Relaxed structures: F-43m AlP(100) on R-3m KLaO2(10-14)

4 cells of AlP(100) on 2 of KLaO2(10-14), with [01-1] along [1-210]; the film is strained by −2.9% and −4.1% in the plane and +3.4% along its normal. The learned potential PET-MAD placed the film on the substrate, for up to three pairs of terminations. DFT then relaxed up to 6 Å on each side of the interface, with the rest of the substrate held and the rest of the film rigid, and the same atoms of each slab alone.

The interface (28 Al, 14 K, 14 La, 28 O and 28 P atoms), relaxed in r2SCAN+rVV10:
112
Lattice="7.4066 0 0 0 7.5034 0 0 0 50.4" pbc="T T F"
K 0.004 4.115 7.351
K 3.708 4.115 7.351
O 1.85 6.309 7.447
O 5.553 6.309 7.447
La -0.001 0.26 7.512
La 3.703 0.26 7.512
O 1.851 1.926 7.697
O 5.554 1.926 7.697
O 0.002 0.546 9.847
O 3.705 0.546 9.847
La 1.849 2.17 10.052
La 5.552 2.17 10.052
K 1.853 5.883 10.113
K 5.556 5.883 10.113
O 3.702 3.742 10.293
O 7.406 3.742 10.293
O 1.852 2.35 12.527
O 5.555 2.35 12.527
K 0 0.192 12.723
K 3.703 0.192 12.723
La 0 3.944 12.723
La 3.703 3.944 12.723
O 1.852 5.538 12.918
O 5.555 5.538 12.918
O 0 4.178 15.163
O 3.703 4.178 15.163
K 1.852 2.02 15.358
K 5.555 2.02 15.358
La 1.852 5.772 15.358
La 5.555 5.772 15.358
O 0 7.366 15.553
O 3.703 7.366 15.553
O 1.852 6.005 17.798
O 5.555 6.005 17.798
La 0 0.096 17.993
La 3.703 0.096 17.993
K 0 3.848 17.993
K 3.703 3.848 17.993
O 1.852 1.69 18.189
O 5.555 1.69 18.189
O 0.031 0.315 20.429
O 3.676 0.314 20.428
K 1.86 5.605 20.51
La 1.853 1.901 20.615
La 5.557 1.938 20.627
K 5.559 5.671 20.654
O 0.043 3.482 20.845
O 3.674 3.464 20.853
O 5.583 2.317 22.868
O 1.884 5.031 22.93
La 3.71 3.733 23.322
La 0.027 3.785 23.306
K 3.601 7.366 23.275
K 7.335 7.501 23.294
O 1.845 1.987 23.456
O 5.552 5.412 23.554
Al 1.847 1.822 25.246
Al 5.554 5.637 25.324
P 3.963 1.876 26.012
P 7.146 1.919 26.023
P 0.278 5.656 26.043
P 3.431 5.616 26.058
Al 0 0.033 27.465
Al 3.701 0.004 27.467
Al 3.706 3.741 27.482
Al 0.02 3.778 27.482
P 1.851 0.032 28.897
P 5.556 0.005 28.894
P 1.862 3.754 28.915
P 5.566 3.77 28.902
Al 1.856 1.888 30.319
Al 5.561 1.887 30.301
Al 1.857 5.648 30.3
Al 5.559 5.64 30.311
P 0.005 1.89 31.737
P 3.708 1.89 31.737
P 0.005 5.641 31.737
P 3.708 5.641 31.737
Al 0.005 0.014 33.139
Al 3.709 0.014 33.139
Al 0.005 3.765 33.139
Al 3.709 3.765 33.139
P 1.857 0.014 34.56
P 5.56 0.014 34.56
P 1.857 3.766 34.56
P 5.56 3.766 34.56
Al 1.857 1.89 35.962
Al 5.56 1.89 35.962
Al 1.857 5.641 35.962
Al 5.56 5.641 35.962
P 0.005 1.89 37.383
P 3.708 1.89 37.383
P 0.005 5.641 37.383
P 3.708 5.641 37.383
Al 0.006 0.014 38.794
Al 3.708 0.014 38.77
Al 0.005 3.765 38.77
Al 3.709 3.765 38.794
P 1.875 0.013 40.2
P 5.542 0.014 40.2
P 1.838 3.765 40.2
P 5.578 3.765 40.2
Al 1.857 1.89 41.623
Al 5.561 1.889 41.624
Al 1.858 5.641 41.624
Al 5.561 5.642 41.623
Al 3.704 0.019 43.109
P 0.007 1.599 43.09
P 3.709 2.191 43.092
Al 0.001 3.771 43.109
P 3.71 5.351 43.09
P 0.005 5.943 43.092

The strained slab of F-43m AlP(100) alone (28 Al and 28 P atoms), relaxed in r2SCAN+rVV10:
56
Lattice="7.4066 0 0 0 7.5034 0 0 0 30.24" pbc="T T F"
Al 1.858 1.887 6.424
Al 5.561 5.638 6.424
P 4.043 1.887 6.573
P 7.08 1.887 6.574
P 0.34 5.639 6.573
P 3.377 5.639 6.574
Al 0.006 0.011 8.041
Al 3.71 0.011 8.041
Al 0.007 3.763 8.041
Al 3.71 3.763 8.041
P 1.858 0.021 9.486
P 1.858 3.749 9.486
P 5.561 3.772 9.486
P 5.561 7.501 9.486
Al 1.858 1.885 10.899
Al 5.562 1.885 10.885
Al 1.858 5.637 10.885
Al 5.561 5.636 10.899
P 0.006 1.882 12.322
P 3.71 1.882 12.322
P 0.006 5.634 12.322
P 3.71 5.634 12.322
Al 0.007 0.006 13.724
Al 3.71 0.006 13.724
Al 0.007 3.758 13.724
Al 3.71 3.758 13.724
P 1.858 0.006 15.145
P 5.561 0.006 15.145
P 1.858 3.758 15.145
P 5.561 3.758 15.145
Al 1.858 1.882 16.547
Al 5.562 1.882 16.547
Al 1.858 5.634 16.547
Al 5.562 5.634 16.547
P 0.006 1.882 17.968
P 3.71 1.882 17.968
P 0.006 5.634 17.968
P 3.71 5.634 17.968
Al 0.008 0.006 19.379
Al 3.71 0.006 19.355
Al 0.006 3.758 19.355
Al 3.711 3.758 19.379
P 1.876 0.006 20.785
P 5.543 0.006 20.784
P 1.84 3.758 20.784
P 5.58 3.758 20.785
Al 1.859 1.883 22.208
Al 5.562 1.882 22.209
Al 1.859 5.633 22.209
Al 5.562 5.635 22.208
Al 3.706 0.011 23.694
P 0.008 1.592 23.675
P 3.71 2.184 23.676
Al 0.002 3.763 23.694
P 3.711 5.343 23.675
P 0.007 5.935 23.676

The interface (28 Al, 14 K, 14 La, 28 O and 28 P atoms), relaxed in r2SCAN+rVV10:
112
Lattice="7.4066 0 0 0 7.5034 0 0 0 51.2" pbc="T T F"
K 0.004 4.115 6.525
K 3.708 4.115 6.525
O 1.85 6.309 6.62
O 5.553 6.309 6.62
La -0.001 0.26 6.685
La 3.703 0.26 6.685
O 1.851 1.926 6.87
O 5.554 1.926 6.87
O 0.002 0.546 9.02
O 3.705 0.546 9.02
La 1.849 2.17 9.226
La 5.552 2.17 9.226
K 1.853 5.883 9.287
K 5.556 5.883 9.287
O 3.702 3.742 9.467
O 7.406 3.742 9.467
O 1.852 2.35 11.701
O 5.555 2.35 11.701
K 0 0.192 11.896
K 3.703 0.192 11.896
La 0 3.944 11.896
La 3.703 3.944 11.896
O 1.852 5.538 12.092
O 5.555 5.538 12.092
O 0 4.178 14.336
O 3.703 4.178 14.336
K 1.852 2.02 14.532
K 5.555 2.02 14.532
La 1.852 5.772 14.532
La 5.555 5.772 14.532
O 0 7.366 14.727
O 3.703 7.366 14.727
O 1.852 6.005 16.972
O 5.555 6.005 16.972
La 0 0.096 17.167
La 3.703 0.096 17.167
K 0 3.848 17.167
K 3.703 3.848 17.167
O 1.852 1.69 17.362
O 5.555 1.69 17.362
O 3.704 0.313 19.612
O 7.405 0.317 19.607
La 1.851 1.926 19.762
La 5.552 1.901 19.858
K 1.844 5.658 19.86
K 5.565 5.672 19.858
O 3.731 3.546 20.14
O 7.372 3.533 20.157
O 1.855 2.082 22.043
O 5.54 2.165 22.205
La 0.07 3.575 22.542
La 3.614 3.613 22.534
O 1.822 5.097 22.47
K 3.65 7.442 22.624
K 0.13 7.403 22.696
O 5.659 5.374 22.998
P 5.251 5.396 24.619
P 1.997 1.791 24.725
Al 5.721 0.163 25.935
Al 5.754 3.21 25.926
Al 2.067 0.335 26.437
Al 2.092 3.207 26.455
P 0.111 3.623 27.529
P 0.108 7.309 27.507
P 4.047 3.619 27.566
P 4 7.319 27.553
Al 0.208 1.712 28.93
Al 3.947 1.715 28.968
Al 0.189 5.47 28.959
Al 3.93 5.469 28.986
P 2.068 1.711 30.37
P 5.79 1.711 30.396
P 2.054 5.464 30.378
P 5.771 5.468 30.409
Al 2.068 3.588 31.794
Al 5.771 3.588 31.794
Al 2.068 7.34 31.794
Al 5.771 7.34 31.794
P 0.216 3.588 33.215
P 3.92 3.588 33.215
P 0.216 7.34 33.215
P 3.92 7.34 33.215
Al 0.217 1.712 34.617
Al 3.92 1.712 34.617
Al 0.217 5.464 34.617
Al 3.92 5.464 34.617
P 2.068 1.712 36.038
P 5.771 1.712 36.038
P 2.068 5.464 36.038
P 5.771 5.464 36.038
Al 2.068 3.588 37.441
Al 5.771 3.588 37.441
Al 2.068 7.34 37.441
Al 5.771 7.34 37.441
P 3.92 3.587 38.841
P 0.216 7.339 38.841
P 0.217 3.588 38.869
P 3.92 7.339 38.869
Al 3.918 1.737 40.249
Al 0.215 5.488 40.249
Al 0.217 1.686 40.251
Al 3.921 5.438 40.251
P 2.068 1.711 41.686
P 5.769 1.712 41.681
P 2.066 5.464 41.681
P 5.771 5.462 41.686
Al 1.628 3.589 43.014
Al 6.204 3.583 43.018
Al 2.501 7.335 43.018
Al 5.331 7.34 43.014
P 0.216 3.578 44.733
P 3.919 7.329 44.733

The strained slab of F-43m AlP(100) alone (28 Al and 28 P atoms), relaxed in r2SCAN+rVV10:
56
Lattice="7.4066 0 0 0 7.5034 0 0 0 33.6" pbc="T T F"
P 2.023 1.701 6.666
P 5.723 5.454 6.664
Al 2.053 0.278 8.357
Al 2.053 3.124 8.357
Al 5.756 4.03 8.355
Al 5.756 6.877 8.355
P 0.201 3.579 9.719
P 3.907 3.571 9.72
P 0.202 7.324 9.72
P 3.906 7.331 9.72
Al 0.183 1.7 11.138
Al 3.923 1.699 11.146
Al 0.22 5.451 11.145
Al 3.886 5.451 11.138
P 2.051 1.698 12.558
P 5.759 1.698 12.575
P 2.055 5.449 12.575
P 5.755 5.449 12.557
Al 2.055 3.573 13.971
Al 5.758 3.573 13.971
Al 2.055 7.325 13.971
Al 5.758 7.325 13.971
P 0.203 3.573 15.392
P 3.906 3.573 15.392
P 0.203 7.325 15.392
P 3.906 7.325 15.392
Al 0.203 1.697 16.794
Al 3.906 1.697 16.794
Al 0.203 5.449 16.794
Al 3.906 5.449 16.794
P 2.054 1.697 18.215
P 5.758 1.697 18.215
P 2.054 5.449 18.215
P 5.758 5.449 18.215
Al 2.055 3.573 19.617
Al 5.758 3.573 19.617
Al 2.055 7.325 19.617
Al 5.758 7.325 19.617
P 0.203 3.573 21.046
P 3.906 3.572 21.018
P 0.203 7.324 21.018
P 3.907 7.324 21.046
Al 0.204 1.671 22.428
Al 3.904 1.722 22.426
Al 3.907 5.423 22.428
Al 0.201 5.474 22.426
P 2.054 1.696 23.863
P 5.756 1.697 23.858
P 2.053 5.449 23.858
P 5.758 5.447 23.863
Al 1.614 3.574 25.191
Al 6.191 3.568 25.195
Al 2.487 7.32 25.195
Al 5.317 7.326 25.191
P 0.202 3.563 26.91
P 3.906 7.315 26.91
